Relaxed structures from a DFT study of Co on Te's site in free-standing monolayer 2H-MoTe2

They can include metastable forms and reference structures, such as a clean host or a free molecule. Learned potentials proposed many of the starting structures, and made any amorphous part.

A slab (CoMo36Te71, charge +2, net moment 3 μB), relaxed in r2SCAN+rVV10:
108
Lattice="21.2375 0 0 -10.6187 18.3922 0 0 0 20" pbc="T T F"
Te -0.008 2.043 8.146
Te 17.687 2.054 8.144
Te -1.788 5.109 8.146
Te 8.859 17.358 8.15
Te 7.076 2.048 8.24
Te 3.54 2.058 8.159
Te 14.152 2.05 8.233
Te 1.783 5.099 8.154
Te -3.551 8.17 8.232
Te 3.545 8.169 8.241
Te -1.775 11.237 8.246
Te 1.769 11.234 8.242
Te -7.088 14.3 8.237
Te -3.548 14.302 8.246
Te 3.54 14.303 8.242
Te 7.083 14.296 8.24
Te -8.863 17.356 8.158
Te -5.326 17.375 8.246
Te -1.775 17.374 8.245
Te 1.766 17.37 8.245
Te 10.614 2.047 8.259
Te 5.301 5.106 8.25
Te 8.846 5.111 8.255
Te 12.382 5.107 8.251
Te 15.926 5.105 8.257
Te -0.006 8.158 8.253
Te 7.079 8.171 8.253
Te 10.613 8.173 8.262
Te 14.153 8.175 8.252
Te -5.319 11.236 8.258
Te 5.307 11.236 8.262
Te 8.848 11.236 8.252
Te 12.383 11.234 8.255
Te -0.005 14.303 8.254
Te 10.612 14.307 8.252
Te 5.318 17.377 8.256
Mo 21.23 0.001 9.94
Mo 1.758 3.062 9.944
Mo 19.452 3.069 9.93
Mo 3.462 0.042 9.988
Mo 7.068 0.01 10.037
Mo 14.151 0.023 10.036
Mo 17.783 0.047 9.985
Mo 5.277 3.046 10.026
Mo 15.959 3.03 10.023
Mo -0.001 6.032 9.986
Mo -3.5 6.117 10.023
Mo 3.497 6.109 10.026
Mo 14.147 6.133 10.048
Mo -1.795 9.183 10.035
Mo 1.778 9.185 10.037
Mo 15.932 9.181 10.05
Mo 0.002 12.249 10.044
Mo -3.544 12.257 10.047
Mo 3.527 12.265 10.048
Mo 10.614 12.26 10.05
Mo -5.329 15.323 10.036
Mo -1.784 15.333 10.044
Mo 1.777 15.326 10.044
Mo 5.322 15.315 10.037
Mo -8.849 15.358 10.026
Mo 8.84 15.372 10.025
Mo -0.002 18.388 10.047
Mo 8.833 3.07 10.051
Mo 12.399 3.065 10.05
Mo 7.072 6.127 10.05
Mo 10.619 6.126 10.057
Mo 5.309 9.181 10.051
Mo 8.84 9.198 10.057
Mo 12.387 9.192 10.057
Mo 7.088 12.264 10.051
Mo 14.144 12.27 10.051
Co -0.019 2.046 11.355
Te 3.453 2.044 11.808
Te 7.048 2.043 11.839
Te 10.614 2.043 11.841
Te 14.183 2.046 11.842
Te 17.782 2.043 11.81
Te -1.731 5.032 11.807
Te 1.724 5.03 11.813
Te 5.282 5.095 11.824
Te 15.946 5.093 11.811
Te -3.532 8.146 11.843
Te -0.007 8.111 11.789
Te 3.526 8.147 11.838
Te -5.316 11.237 11.841
Te -1.771 11.225 11.839
Te 1.765 11.223 11.844
Te 5.304 11.238 11.84
Te -7.098 14.326 11.841
Te -3.555 14.309 11.84
Te -0.005 14.303 11.834
Te 3.547 14.311 11.844
Te 7.093 14.324 11.839
Te 10.612 14.329 11.82
Te -8.896 17.44 11.806
Te -5.365 17.397 11.797
Te -1.785 17.376 11.841
Te 1.778 17.372 11.841
Te 5.358 17.401 11.785
Te 8.891 17.445 11.814
Te 8.84 5.107 11.853
Te 12.391 5.103 11.854
Te 7.072 8.166 11.855
Te 10.613 8.173 11.853
Te 14.161 8.169 11.853
Te 8.848 11.244 11.856
Te 12.383 11.243 11.852

A slab (CoMo36Te71, charge +2, net moment 1 μB), relaxed in r2SCAN+rVV10:
108
Lattice="21.2375 0 0 -10.6187 18.3922 0 0 0 20" pbc="T T F"
Te -0.005 2.045 8.149
Te 17.689 2.055 8.146
Te -1.784 5.11 8.144
Te 3.544 2.059 8.157
Te 7.079 2.05 8.238
Te 14.156 2.051 8.234
Te 1.784 5.101 8.151
Te -3.548 8.172 8.234
Te 3.549 8.171 8.24
Te -1.77 11.239 8.245
Te 1.772 11.237 8.243
Te -7.084 14.301 8.239
Te -3.544 14.303 8.245
Te 3.544 14.304 8.243
Te 7.086 14.299 8.242
Te -8.86 17.358 8.156
Te -5.322 17.378 8.247
Te -1.771 17.375 8.247
Te 1.77 17.372 8.247
Te 8.862 17.36 8.152
Te 10.617 2.05 8.259
Te 5.304 5.109 8.252
Te 8.851 5.113 8.255
Te 12.385 5.11 8.253
Te 15.931 5.108 8.257
Te -0.002 8.16 8.256
Te 7.082 8.174 8.252
Te 10.617 8.176 8.261
Te 14.156 8.177 8.252
Te -5.314 11.239 8.259
Te 5.311 11.239 8.262
Te 8.851 11.237 8.253
Te 12.385 11.236 8.254
Te -0.001 14.306 8.256
Te 10.616 14.31 8.251
Te 5.32 17.379 8.255
Mo -0.002 0.002 9.941
Mo 1.766 3.066 9.941
Mo 19.453 3.074 9.931
Mo 3.463 0.044 9.987
Mo 7.073 0.015 10.037
Mo 10.621 0.002 10.048
Mo 14.157 0.024 10.037
Mo 17.784 0.047 9.986
Mo 5.28 3.045 10.025
Mo 15.962 3.034 10.024
Mo 0.002 6.031 9.986
Mo -3.493 6.116 10.023
Mo 3.495 6.111 10.025
Mo 7.078 6.131 10.05
Mo 14.152 6.134 10.048
Mo -1.793 9.187 10.037
Mo 1.786 9.187 10.037
Mo -3.537 12.26 10.048
Mo 0.005 12.252 10.045
Mo 3.531 12.266 10.049
Mo 10.618 12.264 10.05
Mo -5.323 15.326 10.037
Mo -1.782 15.332 10.045
Mo 1.782 15.327 10.046
Mo 5.324 15.321 10.038
Mo -8.847 15.362 10.025
Mo 8.845 15.373 10.026
Mo 8.834 3.07 10.051
Mo 12.403 3.066 10.051
Mo 10.622 6.132 10.057
Mo -5.303 9.184 10.05
Mo 5.311 9.184 10.051
Mo 8.844 9.198 10.057
Mo 12.391 9.194 10.057
Mo 7.091 12.265 10.052
Mo 14.147 12.269 10.051
Co -0.019 2.052 11.35
Te 3.456 2.045 11.807
Te 7.05 2.046 11.84
Te 10.617 2.047 11.843
Te 14.187 2.048 11.843
Te 17.784 2.044 11.81
Te -1.727 5.034 11.811
Te 1.726 5.031 11.815
Te 5.285 5.098 11.82
Te 15.951 5.097 11.812
Te -3.53 8.147 11.842
Te -0.002 8.114 11.787
Te 3.53 8.148 11.839
Te -5.311 11.24 11.842
Te -1.767 11.228 11.841
Te 1.769 11.226 11.845
Te 5.308 11.241 11.841
Te -7.095 14.328 11.839
Te -3.553 14.311 11.842
Te -0.001 14.306 11.835
Te 3.552 14.313 11.845
Te 7.097 14.326 11.838
Te 10.617 14.332 11.822
Te -8.892 17.441 11.807
Te -5.362 17.401 11.796
Te -1.782 17.378 11.841
Te 1.781 17.375 11.841
Te 5.361 17.403 11.789
Te 8.895 17.446 11.814
Te 8.844 5.109 11.852
Te 12.394 5.106 11.854
Te 7.075 8.169 11.856
Te 10.617 8.176 11.855
Te 14.164 8.172 11.853
Te 8.852 11.246 11.855
Te 12.386 11.245 11.852

A slab (CoMo36Te71, charge +1, net moment 2 μB), relaxed in r2SCAN+rVV10:
108
Lattice="21.2375 0 0 -10.6187 18.3922 0 0 0 20" pbc="T T F"
Te -0.003 2.042 8.148
Te 14.153 2.05 8.238
Te 3.544 2.057 8.153
Te 7.08 2.05 8.238
Te 17.689 2.057 8.153
Te -1.788 5.106 8.154
Te 1.784 5.106 8.153
Te -3.55 8.172 8.238
Te 3.546 8.172 8.238
Te -1.775 11.236 8.244
Te 1.77 11.236 8.244
Te -7.087 14.298 8.239
Te -3.545 14.303 8.244
Te 3.54 14.303 8.244
Te 7.082 14.298 8.239
Te -8.861 17.356 8.154
Te -1.773 17.372 8.244
Te 1.768 17.372 8.244
Te 8.857 17.357 8.155
Te 10.617 2.047 8.263
Te 5.306 5.107 8.254
Te 8.849 5.111 8.251
Te 12.384 5.111 8.251
Te 15.927 5.107 8.255
Te -0.003 8.161 8.254
Te 7.081 8.174 8.251
Te 10.617 8.173 8.264
Te 14.152 8.173 8.252
Te -5.316 11.236 8.264
Te 5.311 11.237 8.264
Te 8.848 11.235 8.252
Te 12.384 11.235 8.252
Te -0.002 14.304 8.26
Te 10.616 14.305 8.256
Te -5.323 17.375 8.254
Te 5.319 17.376 8.256
Mo 1.77 3.065 9.936
Mo 19.463 3.065 9.937
Mo 10.616 18.39 9.939
Mo 3.456 0.046 9.985
Mo 7.077 0.017 10.035
Mo 14.155 0.017 10.036
Mo 17.778 0.047 9.987
Mo 5.275 3.039 10.023
Mo 15.958 3.038 10.024
Mo 8.832 3.072 10.048
Mo 12.401 3.072 10.049
Mo -0.002 6.035 9.985
Mo -3.503 6.114 10.024
Mo 3.499 6.114 10.023
Mo 7.081 6.132 10.047
Mo 14.151 6.132 10.047
Mo -1.788 9.186 10.036
Mo 1.783 9.186 10.035
Mo 5.307 9.178 10.049
Mo 15.926 9.178 10.049
Mo -0.002 12.245 10.044
Mo -3.536 12.264 10.046
Mo 3.531 12.264 10.046
Mo 7.092 12.269 10.05
Mo 10.616 12.255 10.048
Mo 14.141 12.269 10.05
Mo -5.328 15.316 10.036
Mo -1.786 15.333 10.044
Mo 1.781 15.333 10.044
Mo 5.323 15.316 10.036
Mo -8.845 15.367 10.025
Mo 8.84 15.367 10.025
Mo -0.002 18.384 10.046
Mo 10.617 6.124 10.054
Mo 8.841 9.198 10.055
Mo 12.392 9.198 10.055
Co -0.001 2.046 11.344
Te 3.453 2.045 11.806
Te 7.051 2.047 11.836
Te 10.616 2.044 11.834
Te 14.182 2.047 11.837
Te 17.779 2.044 11.808
Te -1.731 5.034 11.807
Te 1.727 5.034 11.806
Te 5.287 5.096 11.813
Te 15.946 5.096 11.813
Te -3.532 8.148 11.837
Te -0.002 8.114 11.787
Te 3.528 8.148 11.837
Te 10.616 8.173 11.846
Te -5.313 11.238 11.834
Te -1.771 11.225 11.84
Te 1.767 11.225 11.84
Te 5.308 11.238 11.834
Te -7.098 14.325 11.838
Te -3.553 14.311 11.84
Te -0.002 14.304 11.828
Te 3.548 14.311 11.84
Te 7.093 14.324 11.838
Te 10.616 14.327 11.814
Te -8.895 17.442 11.808
Te -5.363 17.399 11.787
Te -1.784 17.375 11.84
Te 1.779 17.375 11.84
Te 5.358 17.399 11.787
Te 8.89 17.441 11.808
Te 8.841 5.107 11.851
Te 12.391 5.107 11.851
Te 7.074 8.169 11.851
Te 14.159 8.169 11.851
Te 8.849 11.243 11.852
Te 12.384 11.243 11.852

A slab (CoMo36Te71, charge +1, net moment 2 μB), relaxed in r2SCAN+rVV10:
108
Lattice="21.2375 0 0 -10.6187 18.3922 0 0 0 20" pbc="T T F"
Te 0.009 2.039 8.086
Te 3.54 2.064 8.207
Te 17.717 2.067 8.231
Te -1.781 5.08 8.231
Te 1.782 5.111 8.206
Te -8.868 17.36 8.208
Te 8.853 17.359 8.206
Te 7.078 2.055 8.298
Te 10.62 2.052 8.32
Te 14.164 2.055 8.301
Te 5.312 5.111 8.299
Te 8.852 5.113 8.316
Te 12.388 5.113 8.319
Te 15.927 5.109 8.306
Te -3.547 8.163 8.302
Te -0.005 8.172 8.288
Te 3.546 8.174 8.293
Te 7.084 8.175 8.314
Te 10.62 8.174 8.326
Te 14.154 8.172 8.319
Te -5.317 11.234 8.32
Te -1.777 11.237 8.302
Te 1.77 11.239 8.3
Te 5.313 11.237 8.315
Te 8.851 11.235 8.314
Te 12.386 11.234 8.316
Te -7.091 14.3 8.298
Te -3.546 14.303 8.302
Te -0.003 14.307 8.309
Te 3.54 14.304 8.299
Te 7.083 14.299 8.293
Te 10.618 14.301 8.299
Te -5.314 17.373 8.287
Te -1.771 17.377 8.302
Te 1.768 17.377 8.302
Te 5.309 17.375 8.288
Mo -0.005 0.084 9.945
Mo 1.696 3.028 9.944
Mo 3.473 0.038 10.022
Mo 17.757 0.033 10.027
Mo -1.663 3.003 9.982
Mo 0 6.063 10.027
Mo 7.066 0.015 10.087
Mo 10.617 0.001 10.103
Mo 14.167 0.014 10.09
Mo 5.266 3.053 10.074
Mo 8.835 3.072 10.11
Mo 12.403 3.071 10.111
Mo 15.971 3.055 10.082
Mo -3.509 6.098 10.082
Mo 3.509 6.108 10.069
Mo 7.076 6.129 10.107
Mo 10.618 6.129 10.12
Mo 14.163 6.128 10.113
Mo -1.777 9.181 10.09
Mo 1.773 9.182 10.086
Mo 5.306 9.184 10.106
Mo 8.847 9.197 10.117
Mo 12.39 9.196 10.12
Mo 15.93 9.181 10.111
Mo -3.542 12.262 10.103
Mo -0.003 12.252 10.097
Mo 3.537 12.263 10.1
Mo 7.088 12.27 10.105
Mo 10.617 12.265 10.107
Mo 14.146 12.27 10.109
Mo -5.329 15.33 10.087
Mo -1.782 15.334 10.098
Mo 1.776 15.333 10.097
Mo 5.322 15.33 10.085
Mo -8.86 15.371 10.074
Mo 8.854 15.365 10.069
Co 0.117 1.98 11.669
Te 3.412 2.042 11.826
Te 17.821 2.041 11.834
Te -1.706 5.003 11.835
Te 1.713 5.014 11.821
Te -0.001 8.115 11.849
Te -5.366 17.403 11.845
Te 5.36 17.4 11.849
Te -8.913 17.482 11.826
Te 8.903 17.467 11.821
Te 7.039 2.048 11.886
Te 10.618 2.045 11.898
Te 14.197 2.046 11.89
Te 5.281 5.096 11.875
Te 8.84 5.107 11.911
Te 12.396 5.106 11.913
Te 15.955 5.093 11.886
Te -3.523 8.139 11.89
Te 3.523 8.143 11.884
Te 7.071 8.17 11.908
Te 10.617 8.175 11.914
Te 14.164 8.169 11.914
Te -5.312 11.239 11.898
Te -1.77 11.225 11.892
Te 1.767 11.225 11.889
Te 5.308 11.24 11.894
Te 8.848 11.248 11.909
Te 12.385 11.248 11.911
Te -7.104 14.338 11.887
Te -3.556 14.315 11.891
Te -0.003 14.306 11.885
Te 3.551 14.314 11.889
Te 7.098 14.335 11.883
Te 10.615 14.336 11.875
Te -1.787 17.379 11.891
Te 1.782 17.377 11.891

A slab (CoMo36Te71, charge +1, net moment 4 μB), relaxed in r2SCAN+rVV10:
108
Lattice="21.2375 0 0 -10.6187 18.3922 0 0 0 20" pbc="T T F"
Te -0.039 2.021 8.142
Te -1.785 5.189 8.11
Te -8.788 17.318 8.111
Te 17.676 2.044 8.188
Te 3.496 2.062 8.241
Te 1.763 5.063 8.239
Te 8.837 17.351 8.185
Te 7.064 2.055 8.283
Te 10.609 2.052 8.296
Te 14.154 2.057 8.278
Te 5.293 5.099 8.294
Te 8.836 5.109 8.298
Te 12.376 5.111 8.289
Te 15.921 5.117 8.258
Te -3.549 8.195 8.258
Te 0.01 8.187 8.263
Te 3.542 8.155 8.282
Te 7.072 8.162 8.297
Te 10.607 8.167 8.292
Te 14.146 8.177 8.273
Te -5.307 11.241 8.273
Te 1.782 11.244 8.28
Te 5.312 11.227 8.294
Te 8.844 11.227 8.288
Te 12.385 11.228 8.273
Te -1.762 11.253 8.265
Te -7.066 14.287 8.258
Te -3.525 14.306 8.265
Te 0.011 14.312 8.283
Te 3.55 14.305 8.285
Te 7.088 14.295 8.277
Te 10.622 14.295 8.257
Te -5.294 17.374 8.265
Te -1.761 17.38 8.281
Te 1.775 17.38 8.286
Te 5.302 17.366 8.257
Mo -1.777 3.197 9.895
Mo -10.513 18.319 9.895
Mo 3.481 -0.001 10.007
Mo 17.719 0.011 10.015
Mo 1.652 3 10.012
Mo 15.965 3.072 10.043
Mo -3.502 6.116 10.024
Mo -0.03 6.08 10.006
Mo -8.844 15.366 10.024
Mo 8.873 15.356 10.042
Mo 7.079 0.012 10.07
Mo 10.624 0.006 10.085
Mo 14.182 0.012 10.07
Mo 5.261 3.046 10.072
Mo 8.83 3.067 10.092
Mo 12.392 3.069 10.085
Mo 3.497 6.098 10.071
Mo 7.063 6.121 10.095
Mo 10.611 6.129 10.092
Mo 14.162 6.136 10.069
Mo -1.773 9.202 10.051
Mo 1.78 9.19 10.068
Mo 5.301 9.178 10.09
Mo 8.843 9.19 10.091
Mo 12.383 9.193 10.079
Mo 15.921 9.194 10.065
Mo -3.533 12.266 10.066
Mo 0.005 12.26 10.072
Mo 3.547 12.263 10.083
Mo 7.084 12.262 10.083
Mo 10.624 12.262 10.068
Mo 14.153 12.257 10.065
Mo -5.306 15.322 10.052
Mo -1.768 15.332 10.073
Mo 1.783 15.335 10.08
Mo 5.331 15.341 10.069
Co -0.334 1.852 11.429
Te 3.416 2.017 11.825
Te 17.824 2.068 11.794
Te 1.684 5.017 11.826
Te -1.737 5.079 11.834
Te 15.959 5.114 11.836
Te -0.005 8.136 11.821
Te -3.531 8.156 11.837
Te -7.091 14.322 11.838
Te 10.638 14.329 11.836
Te -8.86 17.414 11.834
Te -5.345 17.386 11.822
Te 5.349 17.393 11.85
Te 8.932 17.465 11.795
Te 7.041 2.041 11.876
Te 10.616 2.048 11.881
Te 14.199 2.059 11.86
Te 5.27 5.087 11.873
Te 8.837 5.106 11.89
Te 12.397 5.113 11.878
Te 3.517 8.143 11.874
Te 7.07 8.166 11.89
Te 10.617 8.174 11.885
Te 14.161 8.175 11.871
Te -5.307 11.241 11.859
Te -1.768 11.234 11.861
Te 1.771 11.233 11.87
Te 5.311 11.235 11.879
Te 8.856 11.245 11.877
Te 12.39 11.242 11.87
Te -3.544 14.31 11.862
Te 0.005 14.308 11.867
Te 3.56 14.315 11.871
Te 7.113 14.332 11.858
Te -1.775 17.375 11.871
Te 1.789 17.383 11.872

A slab (CoMo36Te71, charge +1, net moment 4 μB), relaxed in r2SCAN+rVV10:
108
Lattice="21.2375 0 0 -10.6187 18.3922 0 0 0 20" pbc="T T F"
Te 3.618 2.016 8.109
Te 17.621 2.016 8.111
Te 0 2.088 8.14
Te -1.782 5.128 8.187
Te 1.782 5.126 8.188
Te -8.885 17.398 8.239
Te 8.887 17.398 8.242
Te 7.102 2.041 8.258
Te 10.619 2.04 8.272
Te 14.137 2.041 8.259
Te 5.321 5.11 8.256
Te 8.858 5.117 8.274
Te 12.381 5.117 8.274
Te 15.917 5.11 8.256
Te -3.553 8.171 8.279
Te 0 8.183 8.256
Te 3.554 8.17 8.279
Te 7.087 8.184 8.29
Te 10.619 8.188 8.292
Te 14.151 8.184 8.29
Te -5.321 11.243 8.295
Te -1.775 11.23 8.287
Te 1.776 11.229 8.287
Te 5.322 11.243 8.295
Te 8.856 11.25 8.299
Te 12.382 11.25 8.299
Te -7.096 14.311 8.283
Te -3.542 14.292 8.281
Te 0.001 14.291 8.283
Te 3.543 14.292 8.282
Te 7.097 14.311 8.283
Te 10.619 14.323 8.294
Te -5.303 17.354 8.262
Te -1.762 17.357 8.265
Te 1.764 17.357 8.265
Te 5.305 17.354 8.263
Mo 1.886 3.003 9.894
Mo 19.353 3.007 9.895
Mo 0.003 0.136 10.011
Mo 3.512 0.05 10.005
Mo 17.726 0.051 10.006
Mo 5.278 3.041 10.023
Mo 15.961 3.042 10.024
Mo 0 6.108 10.015
Mo 3.53 6.093 10.043
Mo 17.709 6.094 10.044
Mo 7.086 -0.002 10.051
Mo 8.852 3.071 10.065
Mo 12.386 3.072 10.066
Mo 7.081 6.123 10.069
Mo 10.619 6.138 10.08
Mo 14.157 6.123 10.07
Mo -1.766 9.168 10.07
Mo 1.767 9.168 10.07
Mo 5.311 9.192 10.085
Mo 8.853 9.202 10.093
Mo 12.386 9.203 10.093
Mo 15.927 9.192 10.085
Mo 0.001 12.246 10.08
Mo -7.09 12.276 10.091
Mo -3.543 12.253 10.084
Mo 3.544 12.252 10.084
Mo 7.09 12.276 10.091
Mo 10.62 12.281 10.095
Mo -5.319 15.321 10.068
Mo -1.772 15.322 10.072
Mo 1.773 15.322 10.072
Mo 5.321 15.321 10.069
Mo -8.856 15.379 10.071
Mo 8.857 15.377 10.072
Mo 0.001 18.385 10.065
Mo 3.535 18.39 10.051
Co 0 2.428 11.431
Te 3.498 2.029 11.833
Te 7.059 2.044 11.836
Te 14.18 2.044 11.837
Te 17.741 2.03 11.833
Te -1.728 4.988 11.794
Te 1.728 4.986 11.792
Te 5.299 5.078 11.838
Te 15.939 5.079 11.838
Te -5.34 17.393 11.822
Te 5.341 17.393 11.823
Te -8.885 17.491 11.825
Te 8.889 17.491 11.824
Te 10.619 2.039 11.86
Te 8.848 5.105 11.871
Te 12.39 5.105 11.871
Te -3.532 8.13 11.859
Te 0 8.128 11.852
Te 3.533 8.13 11.859
Te 7.078 8.164 11.878
Te 10.619 8.175 11.887
Te 14.16 8.164 11.878
Te -5.314 11.24 11.881
Te -1.77 11.216 11.871
Te 1.771 11.216 11.871
Te 5.315 11.24 11.882
Te 8.852 11.251 11.891
Te 12.386 11.252 11.891
Te -7.095 14.34 11.875
Te -3.546 14.307 11.87
Te 0 14.299 11.867
Te 3.547 14.307 11.87
Te 7.096 14.339 11.876
Te 10.619 14.35 11.874
Te -1.775 17.371 11.861
Te 1.776 17.371 11.861

A slab (CoMo36Te71, net moment 5 μB), relaxed in r2SCAN+rVV10:
108
Lattice="21.2375 0 0 -10.6187 18.3922 0 0 0 20" pbc="T T F"
Te 0 2.043 8.188
Te 3.581 2.025 8.156
Te 7.093 2.045 8.239
Te 14.144 2.045 8.239
Te 17.656 2.025 8.156
Te 5.31 5.109 8.242
Te 15.927 5.109 8.242
Te -1.774 5.155 8.155
Te 1.774 5.155 8.155
Te -3.547 8.186 8.239
Te 0 8.199 8.236
Te 3.547 8.187 8.239
Te -1.771 11.248 8.247
Te 1.771 11.248 8.247
Te -7.073 14.293 8.24
Te -3.534 14.3 8.247
Te 3.534 14.301 8.247
Te 7.073 14.293 8.24
Te 10.619 14.304 8.241
Te -8.812 17.344 8.155
Te 8.811 17.343 8.155
Te -5.288 17.358 8.236
Te -1.763 17.368 8.247
Te 1.763 17.368 8.248
Te 5.288 17.358 8.236
Te 10.619 2.044 8.257
Te 8.851 5.11 8.253
Te 12.386 5.11 8.253
Te 7.081 8.176 8.253
Te 10.619 8.174 8.261
Te 14.156 8.176 8.253
Te -5.31 11.24 8.257
Te 5.31 11.24 8.257
Te 8.849 11.237 8.253
Te 12.389 11.237 8.253
Te 0 14.305 8.256
Mo 1.836 3.105 9.917
Mo 19.401 3.105 9.917
Mo 10.619 18.314 9.917
Mo 3.53 0.005 9.992
Mo 7.086 0.004 10.035
Mo 14.152 0.004 10.035
Mo 17.707 0.004 9.992
Mo 5.295 3.047 10.015
Mo 15.943 3.047 10.015
Mo 8.845 3.067 10.047
Mo 12.392 3.067 10.047
Mo -3.516 6.127 10.015
Mo 0 6.12 9.991
Mo 3.515 6.128 10.015
Mo 7.078 6.13 10.042
Mo 14.16 6.13 10.042
Mo -1.776 9.201 10.035
Mo 1.776 9.201 10.035
Mo 5.309 9.192 10.047
Mo 15.928 9.192 10.047
Mo -3.537 12.264 10.048
Mo 0 12.258 10.047
Mo 3.537 12.264 10.048
Mo 7.082 12.264 10.047
Mo 10.619 12.264 10.042
Mo 14.155 12.264 10.047
Mo -8.841 15.349 10.015
Mo -5.309 15.32 10.035
Mo -1.773 15.329 10.047
Mo 1.773 15.329 10.047
Mo 5.309 15.32 10.035
Mo 8.841 15.349 10.015
Mo 0 18.389 10.048
Mo 10.619 6.128 10.052
Mo 8.847 9.198 10.052
Mo 12.391 9.198 10.052
Co -0.001 2.042 11.163
Te 3.475 2.038 11.79
Te 7.058 2.046 11.829
Te 10.619 2.044 11.84
Te 14.179 2.046 11.829
Te 17.762 2.038 11.791
Te -1.733 5.057 11.791
Te 1.733 5.057 11.791
Te 5.285 5.096 11.809
Te 8.842 5.108 11.844
Te 12.395 5.108 11.844
Te 15.952 5.096 11.809
Te -3.531 8.156 11.829
Te 0 8.155 11.806
Te 3.531 8.156 11.829
Te 7.075 8.169 11.844
Te 10.619 8.174 11.845
Te 14.163 8.169 11.844
Te -5.31 11.24 11.84
Te -1.77 11.234 11.841
Te 1.77 11.234 11.841
Te 5.31 11.24 11.84
Te 8.851 11.246 11.844
Te 12.386 11.246 11.844
Te -7.091 14.322 11.829
Te -3.545 14.308 11.841
Te 0 14.305 11.839
Te 3.545 14.308 11.841
Te 7.091 14.322 11.829
Te 10.619 14.332 11.81
Te -8.876 17.429 11.791
Te -5.326 17.38 11.807
Te -1.775 17.373 11.841
Te 1.775 17.374 11.841
Te 5.326 17.38 11.807
Te 8.875 17.428 11.791

A slab (CoMo36Te71, net moment 3 μB), relaxed in r2SCAN+rVV10:
108
Lattice="21.2375 0 0 -10.6187 18.3922 0 0 0 20" pbc="T T F"
Te -1.786 5.18 8.123
Te -8.798 17.322 8.125
Te -0.032 2.027 8.18
Te 17.675 2.048 8.167
Te 3.516 2.058 8.21
Te 1.771 5.081 8.212
Te -3.547 8.203 8.239
Te -7.059 14.286 8.239
Te 8.845 17.351 8.172
Te 7.069 2.053 8.271
Te 10.614 2.05 8.289
Te 14.153 2.053 8.26
Te 5.296 5.102 8.286
Te 8.84 5.109 8.284
Te 12.38 5.111 8.274
Te 15.927 5.116 8.261
Te 0.009 8.185 8.26
Te 3.543 8.162 8.271
Te 7.075 8.167 8.285
Te 10.611 8.171 8.286
Te 14.153 8.179 8.262
Te -5.303 11.244 8.266
Te 1.782 11.245 8.268
Te 5.313 11.233 8.29
Te 8.847 11.232 8.275
Te 12.389 11.234 8.263
Te -1.759 11.253 8.254
Te -3.523 14.308 8.255
Te 0.013 14.313 8.277
Te 3.549 14.308 8.271
Te 7.085 14.297 8.262
Te 10.624 14.301 8.262
Te -5.296 17.373 8.26
Te -1.76 17.378 8.267
Te 1.777 17.378 8.271
Te 5.321 17.377 8.273
Mo -1.812 3.176 9.909
Mo -10.54 18.308 9.914
Mo 3.488 0.012 10
Mo 17.762 0.038 10.01
Mo 1.708 3.026 9.995
Mo 15.957 3.05 10.033
Mo -0.016 6.081 10
Mo -3.503 6.151 10.016
Mo -1.78 9.206 10.042
Mo -8.815 15.35 10.018
Mo -5.306 15.314 10.042
Mo 8.852 15.359 10.034
Mo 7.086 0.01 10.058
Mo 14.165 0.018 10.059
Mo 5.268 3.042 10.058
Mo 8.831 3.07 10.078
Mo 12.4 3.073 10.071
Mo 3.5 6.108 10.058
Mo 7.07 6.126 10.081
Mo 10.615 6.124 10.078
Mo 14.155 6.14 10.057
Mo -5.308 9.195 10.054
Mo 1.782 9.197 10.058
Mo 5.303 9.179 10.078
Mo 8.841 9.196 10.079
Mo 12.393 9.199 10.067
Mo -7.08 12.264 10.054
Mo -3.526 12.27 10.055
Mo 0.008 12.258 10.062
Mo 3.54 12.269 10.072
Mo 7.092 12.269 10.072
Mo 10.625 12.255 10.058
Mo -1.769 15.336 10.061
Mo 1.788 15.338 10.068
Mo 5.328 15.325 10.059
Mo 0.006 18.389 10.071
Co -0.199 1.935 11.276
Te 3.433 2.019 11.826
Te 17.803 2.074 11.805
Te 1.697 5.027 11.824
Te -1.745 5.084 11.816
Te 15.96 5.111 11.812
Te -0.005 8.138 11.807
Te -3.531 8.168 11.838
Te -5.303 11.244 11.843
Te -7.08 14.317 11.838
Te 10.637 14.332 11.815
Te -8.857 17.406 11.819
Te -5.343 17.385 11.807
Te 5.363 17.402 11.816
Te 8.928 17.448 11.805
Te 7.046 2.041 11.862
Te 10.62 2.047 11.86
Te 14.195 2.056 11.853
Te 5.275 5.089 11.853
Te 8.841 5.106 11.877
Te 12.4 5.113 11.866
Te 3.52 8.148 11.863
Te 7.072 8.169 11.877
Te 10.621 8.176 11.865
Te 14.167 8.176 11.858
Te -1.765 11.236 11.851
Te 1.772 11.235 11.861
Te 5.313 11.24 11.861
Te 8.858 11.248 11.867
Te 12.394 11.246 11.858
Te -3.54 14.311 11.851
Te 0.007 14.309 11.851
Te 3.558 14.317 11.864
Te 7.108 14.331 11.854
Te -1.773 17.375 11.861
Te 1.789 17.381 11.863
